Relaxed structures from a DFT study of these cases:
- tetrakis(dimethylamido)zirconium adsorbed on a full inhibitor layer of (dimethylamino)trimethylsilane (bound by SiMe3(NMe2) + H* → SiC3H9* + C2H7N; 3.0 per nm²) on hydroxylated monoclinic ZrO2(-111), with 4.5 bridging OH per nm²
- the reaction Zr(NMe2)4 → Zr(NMe2)3* + NMe2* (Zr(NMe2)4 = tetrakis(dimethylamido)zirconium) at a full inhibitor layer of (dimethylamino)trimethylsilane (bound by SiMe3(NMe2) + H* → SiC3H9* + C2H7N; 3.0 per nm²) on hydroxylated monoclinic ZrO2(-111), with 4.5 bridging OH per nm²
- the reaction O-[C3H9Si]* + Zr(NMe2)4 → O-Zr(NMe2)3* + [C3H9Si]NMe2 (Zr(NMe2)4 = tetrakis(dimethylamido)zirconium) at a full inhibitor layer of (dimethylamino)trimethylsilane (bound by SiMe3(NMe2) + H* → SiC3H9* + C2H7N; 3.0 per nm²) on hydroxylated monoclinic ZrO2(-111), with 4.5 bridging OH per nm²
- the reaction O-H* + Zr(NMe2)4 → O-Zr(NMe2)3* + HNMe2 (Zr(NMe2)4 = tetrakis(dimethylamido)zirconium) at a full inhibitor layer of (dimethylamino)trimethylsilane (bound by SiMe3(NMe2) + H* → SiC3H9* + C2H7N; 3.0 per nm²) on hydroxylated monoclinic ZrO2(-111), with 4.5 bridging OH per nm²
- tetrakis(dimethylamido)zirconium adsorbed on a full inhibitor layer of (dimethylamino)trimethylsilane (bound by SiMe3(NMe2) + H* → SiC3H9* + C2H7N; 3.0 per nm²), less one molecule per cell, on hydroxylated monoclinic ZrO2(-111), with 4.5 bridging OH per nm²
- the reaction O-H* + Zr(NMe2)4 → O-Zr(NMe2)3* + HNMe2 (Zr(NMe2)4 = tetrakis(dimethylamido)zirconium) at a full inhibitor layer of (dimethylamino)trimethylsilane (bound by SiMe3(NMe2) + H* → SiC3H9* + C2H7N; 3.0 per nm²), less one molecule per cell, on hydroxylated monoclinic ZrO2(-111), with 4.5 bridging OH per nm²
- the reaction Zr(NMe2)4 → Zr(NMe2)3* + NMe2* (Zr(NMe2)4 = tetrakis(dimethylamido)zirconium) at a full inhibitor layer of (dimethylamino)trimethylsilane (bound by SiMe3(NMe2) + H* → SiC3H9* + C2H7N; 3.0 per nm²), less one molecule per cell, on hydroxylated monoclinic ZrO2(-111), with 4.5 bridging OH per nm²
- the reaction O-[C3H9Si]* + Zr(NMe2)4 → O-Zr(NMe2)3* + [C3H9Si]NMe2 (Zr(NMe2)4 = tetrakis(dimethylamido)zirconium) at a full inhibitor layer of (dimethylamino)trimethylsilane (bound by SiMe3(NMe2) + H* → SiC3H9* + C2H7N; 3.0 per nm²), less one molecule per cell, on hydroxylated monoclinic ZrO2(-111), with 4.5 bridging OH per nm²

They can include metastable forms and reference structures, such as a clean host or a free molecule. Learned potentials proposed many of the starting structures, and made any amorphous part.

A slab (C17H60N4O78Si3Zr37), relaxed in r2SCAN+rVV10 with the first 45 atoms held:
199
Lattice="11.9703 0 0 -4.9808 11.1149 0 0 0 30" pbc="T T F"
H 0.136 2.003 6.001
H 6.455 5.707 6.001
H 0.808 9.414 6
H 7.439 2.711 6.131
H 1.79 6.416 6.131
H -3.862 10.115 6.135
O -0.314 2.757 6.399
O 6.005 6.461 6.4
O 0.357 10.167 6.4
O 7.946 3.331 6.665
O 2.297 7.037 6.664
O -3.355 10.739 6.665
O 10.665 0.424 7.316
O 5.014 4.129 7.315
O -0.636 7.834 7.316
O 4.149 0.677 7.63
O 8.146 0.699 7.563
Zr 9.684 2.355 7.648
O -1.501 4.382 7.631
O 2.496 4.404 7.561
Zr 4.033 6.059 7.648
O -3.155 8.109 7.562
O 4.819 8.087 7.63
Zr -1.617 9.764 7.648
Zr 3.741 2.632 8.046
Zr -1.91 6.337 8.046
Zr 4.411 10.042 8.046
Zr 6.226 0.108 8.101
Zr 0.575 3.813 8.1
Zr 6.894 7.518 8.101
O 1.751 2.014 8.175
O 8.07 5.719 8.178
O 2.42 9.424 8.178
Zr 0.501 0.4 8.405
Zr 6.821 4.106 8.405
Zr 1.17 7.811 8.405
O 5.89 2.14 8.743
O 0.24 5.845 8.743
O 6.559 9.55 8.743
O -0.659 2.231 9.026
O 5.661 5.936 9.027
O 0.01 9.641 9.027
O 8.57 3.07 9.241
O 2.919 6.775 9.241
O -2.731 10.48 9.241
O 3.798 3.02 9.979
O -1.868 6.694 9.993
O 4.465 10.422 9.997
O 6.682 0.175 10.322
O 1.018 3.894 10.292
O 7.351 7.594 10.321
O 0.245 0.309 10.544
O 6.572 4.021 10.536
O 0.915 7.733 10.546
Zr 5.567 2.027 10.853
Zr -0.099 5.736 10.85
Zr 6.212 9.446 10.86
O 4.259 0.472 11.059
Zr -0.264 2.322 11.118
O -1.405 4.165 11.09
Zr 6.059 6.028 11.125
O 4.92 7.877 11.061
Zr 0.391 9.745 11.208
Zr 8.611 3.512 11.288
Zr 2.956 7.256 11.272
Zr -2.667 10.961 11.255
O 9.75 1.715 11.418
O 4.103 5.459 11.407
O -1.581 9.136 11.383
Zr 8.416 0.16 11.605
Zr 2.779 3.896 11.556
Zr -2.868 7.561 11.594
O 1.815 1.887 11.845
O 8.117 5.532 11.919
O 2.471 9.275 11.91
O 7.289 1.974 12.091
O 1.643 5.697 12.059
O -4.003 9.4 12.113
O 4.588 3.018 12.413
O -1.079 6.677 12.445
O 5.203 10.312 12.474
O -0.2 2.756 13.131
O 6.145 6.511 13.154
O 0.397 10.076 13.228
O -2.304 11.073 13.397
O 8.902 3.572 13.506
O 3.261 7.304 13.472
O 8.114 0.054 13.733
O 2.476 3.783 13.663
O -3.193 7.435 13.701
Zr 1.566 1.747 13.977
Zr 2.137 9.153 14.048
Zr 7.863 5.432 14.066
O 0.209 0.224 14.229
Zr -3.545 9.51 14.282
Zr 4.571 3.311 14.361
Zr 2.068 5.726 14.416
Zr -1.092 6.961 14.411
Zr 5.227 10.711 14.429
O 5.644 1.443 14.498
Zr 7.64 1.949 14.546
O 0.057 5.127 14.514
O 0.938 7.538 14.531
Zr -1.26 3.528 14.614
O 6.617 3.836 14.58
Zr 5.08 7.283 14.631
O 6.482 8.955 14.762
O 4.195 5.374 14.915
O -1.518 8.931 14.902
O 9.77 1.63 15.014
Zr -0.709 10.997 14.963
O 3.291 1.857 15.115
O 3.991 9.096 15.104
O -2.362 5.386 15.158
O 0.518 2.641 15.691
O 6.821 6.414 15.71
O 1.204 10.107 15.702
O -2.82 10.683 15.921
H 1.724 10.863 16.047
H 1.075 3.345 16.058
H 1.68 0.329 16.263
O 1.999 5.459 16.439
O 7.377 1.362 16.582
H 5.067 2.84 16.686
H 11.12 0.08 16.841
H -0.244 7.482 16.942
H 5.618 4.499 16.998
H -1.091 5.904 17.01
H -2.926 8.286 17.048
H 4.342 11 16.951
H -0.955 3.09 17.107
H 9.216 3.134 17.226
Si 7.018 6.868 17.281
H 4.875 8.13 17.274
H 7.624 9.298 17.283
H -1.283 9.487 17.343
N 4.494 0.339 17.411
H 3.073 1.926 17.448
C 5.058 3.661 17.421
H 4.01 3.966 17.537
C -0.407 6.573 17.536
C 5.278 11.058 17.51
C 8.087 8.357 17.571
H 4.59 6.434 17.672
C 10.155 3.057 17.777
Si 1.267 5.788 17.847
C 5.276 7.269 17.828
H 0.407 9.556 17.835
H 8.89 5.495 17.884
C -0.554 10.063 17.919
H 2.474 0.373 18.048
C 3.342 1.039 18.019
H 7.431 4.535 18.148
H 5.435 10.127 18.056
C 7.863 5.529 18.25
Zr 6.349 1.284 18.295
H 0.794 3.368 18.281
H 2.516 7.874 18.379
H -1.731 3.894 18.468
H -0.905 6.895 18.456
Si 10.24 1.42 18.643
H -3.645 8.413 18.639
N 5.62 3.148 18.66
C 1.141 4.221 18.86
C 2.217 6.976 18.924
H 5.218 7.55 18.883
H -0.87 10.047 18.965
H 3.534 1.329 19.06
H 0.694 1.362 19.084
H 2.126 3.959 19.256
H 7.9 5.789 19.312
H 3.112 6.518 19.345
H 5.594 5.033 19.601
C -0.196 1.253 19.707
N 8.787 1.339 19.673
H 8.32 3.41 19.717
H 0.468 4.342 19.714
H 2.116 9.506 19.679
C 5.305 3.992 19.786
H 1.576 7.276 19.757
H 4.225 3.988 19.999
N 6.029 0.152 20.057
H 11.82 0.258 20.156
H 4.171 10.436 20.225
H 0.493 9.244 20.316
C 8.513 2.587 20.402
C 1.374 9.902 20.372
H -0.122 1.993 20.506
C 8.968 0.29 20.691
H 5.825 3.658 20.685
H 4.805 1.693 20.832
H 7.63 2.438 21.033
H 4.204 0.062 21.143
C 5.12 0.673 21.058
H 9.344 2.869 21.067
H 8.067 0.221 21.294
H 9.81 0.525 21.354
H 1.78 9.786 21.391
H 5.585 0.685 22.059

A slab (C12H45N3O78Si2Zr37), relaxed in r2SCAN+rVV10 with the first 45 atoms held:
177
Lattice="11.9703 0 0 -4.9808 11.1149 0 0 0 30" pbc="T T F"
H 0.136 2.003 6.001
H 6.455 5.707 6.001
H 0.808 9.414 6
H 7.439 2.711 6.131
H 1.79 6.416 6.131
H -3.862 10.115 6.135
O -0.314 2.757 6.399
O 6.005 6.461 6.4
O 0.357 10.167 6.4
O 7.946 3.331 6.665
O 2.297 7.037 6.664
O -3.355 10.739 6.665
O 10.665 0.424 7.316
O 5.014 4.129 7.315
O -0.636 7.834 7.316
O 4.149 0.677 7.63
O 8.146 0.699 7.563
Zr 9.684 2.355 7.648
O -1.501 4.382 7.631
O 2.496 4.404 7.561
Zr 4.033 6.059 7.648
O -3.155 8.109 7.562
O 4.819 8.087 7.63
Zr -1.617 9.764 7.648
Zr 3.741 2.632 8.046
Zr -1.91 6.337 8.046
Zr 4.411 10.042 8.046
Zr 6.226 0.108 8.101
Zr 0.575 3.813 8.1
Zr 6.894 7.518 8.101
O 1.751 2.014 8.175
O 8.07 5.719 8.178
O 2.42 9.424 8.178
Zr 0.501 0.4 8.405
Zr 6.821 4.106 8.405
Zr 1.17 7.811 8.405
O 5.89 2.14 8.743
O 0.24 5.845 8.743
O 6.559 9.55 8.743
O -0.659 2.231 9.026
O 5.661 5.936 9.027
O 0.01 9.641 9.027
O 8.57 3.07 9.241
O 2.919 6.775 9.241
O -2.731 10.48 9.241
O 3.795 3.016 9.983
O -1.862 6.704 9.992
O 4.468 10.426 9.992
O 6.679 0.169 10.33
O 1.024 3.889 10.293
O 7.351 7.601 10.312
O 0.245 0.31 10.543
O 6.569 4.025 10.533
O 0.919 7.735 10.548
Zr 5.556 2.029 10.854
Zr -0.091 5.739 10.854
Zr 6.216 9.439 10.855
O 4.913 7.875 11.038
O 4.262 0.466 11.081
Zr -0.26 2.32 11.119
O -1.403 4.172 11.069
Zr 6.055 6.034 11.123
Zr 0.391 9.742 11.229
Zr 8.619 3.533 11.263
Zr 2.959 7.244 11.274
Zr -2.671 10.963 11.264
O 9.752 1.72 11.427
O 4.107 5.449 11.418
O -1.579 9.146 11.391
Zr 8.421 0.154 11.591
Zr 2.775 3.887 11.573
Zr -2.864 7.571 11.587
O 1.816 1.879 11.862
O 8.114 5.557 11.893
O 2.477 9.262 11.923
O 7.297 1.987 12.066
O 1.647 5.691 12.062
O -4.006 9.4 12.106
O 4.564 2.988 12.424
O -1.063 6.701 12.446
O 5.197 10.296 12.465
O -0.175 2.793 13.116
O 6.149 6.575 13.139
O 0.41 10.039 13.265
O -2.32 11.07 13.426
O 8.93 3.616 13.46
O 3.262 7.292 13.485
O 8.113 0.057 13.712
O 2.482 3.772 13.686
O -3.178 7.451 13.694
Zr 1.545 1.751 14.006
Zr 7.863 5.465 14.037
Zr 2.169 9.122 14.051
O 0.197 0.223 14.182
Zr -3.578 9.497 14.298
Zr 7.705 2.057 14.378
Zr 4.565 3.285 14.379
O 6.576 3.887 14.399
Zr -1.079 6.969 14.418
Zr 5.222 10.716 14.409
O 5.642 1.433 14.52
O 0.065 5.154 14.476
Zr 2.077 5.712 14.466
Zr -1.232 3.548 14.607
O 0.968 7.557 14.641
Zr 5.092 7.272 14.656
O 6.479 8.963 14.795
O 9.821 1.635 14.919
O -1.514 8.936 14.945
O 4.194 5.363 14.952
Zr -0.795 10.968 14.986
O -2.35 5.393 15.124
O 4.004 9.089 15.116
H 6.529 0.039 15.203
O 3.265 1.827 15.167
O 0.446 2.66 15.705
O 6.82 6.379 15.678
O 1.364 10.34 15.715
O -2.925 10.609 15.968
H 1.015 3.321 16.133
H 1.549 0.223 16.341
O 7.534 1.877 16.355
O 1.932 5.334 16.451
H -0.372 7.35 16.947
H -1.197 5.767 16.986
H -2.956 8.008 17.171
N 4.464 0.082 17.326
H 9.518 0.609 17.296
Si 7.064 6.469 17.316
C -0.513 6.425 17.52
H 7.541 8.899 17.537
H 0.443 9.304 17.518
Zr 6.641 0.707 17.617
H 3.151 1.717 17.592
H 7.517 4.012 17.558
H 4.908 7.651 17.625
H 5.026 3.242 17.732
H 8.98 4.988 17.653
H 4.664 5.9 17.708
C 8.08 7.971 17.739
H 4.986 10.074 17.818
C 7.929 4.947 17.943
Si 1.155 5.64 17.852
C 5.34 6.709 17.996
H -1.266 9.315 17.974
C -0.339 9.9 17.994
C 3.417 0.781 18.08
C 4.516 11.021 18.135
H 2.518 0.16 18.157
H 0.255 3.343 18.3
H 2.375 7.734 18.293
H -1.012 6.72 18.447
N 3.153 10.808 18.599
C 5.252 3.179 18.806
C 0.913 4.051 18.81
H 8.35 7.964 18.8
H 10.129 0.332 18.93
C 2.079 6.873 18.898
H 1.871 3.551 18.978
H 7.895 4.902 19.036
H 3.755 0.994 19.101
N 6.114 2.058 19.101
H 5.72 4.129 19.093
H 5.328 6.791 19.086
H -0.078 10.037 19.061
H 4.287 3.124 19.335
H 2.979 6.463 19.356
H 1.433 7.24 19.701
H 3.634 9.044 19.667
H 0.475 4.26 19.79
C 3.136 10.013 19.805
H 2.112 9.813 20.13
C 6.492 2.07 20.496
H 3.655 10.53 20.627
H 7.169 1.246 20.722
H 7.004 3.008 20.764
H 5.616 1.985 21.161

A molecule (C5H15NSi), relaxed in r2SCAN+rVV10:
22
C5H15NSi
Si 0.14 0.228 -0.585
C 1.922 -0.345 -0.719
H 2.534 0.069 0.086
H 1.994 -1.434 -0.662
H 2.372 -0.036 -1.666
C 0.095 2.092 -0.704
H 0.766 2.574 0.01
H -0.911 2.481 -0.539
H 0.413 2.403 -1.702
C -0.835 -0.526 -1.99
H -0.738 -1.613 -2.033
H -0.473 -0.136 -2.944
H -1.897 -0.285 -1.91
C -0.324 0.479 2.136
N -0.601 -0.244 0.911
C -0.86 -1.647 1.168
H 0.569 0.104 2.662
H -0.175 1.539 1.932
H -1.169 0.39 2.828
H -1.106 -2.169 0.242
H -1.713 -1.76 1.848
H -0.003 -2.162 1.632
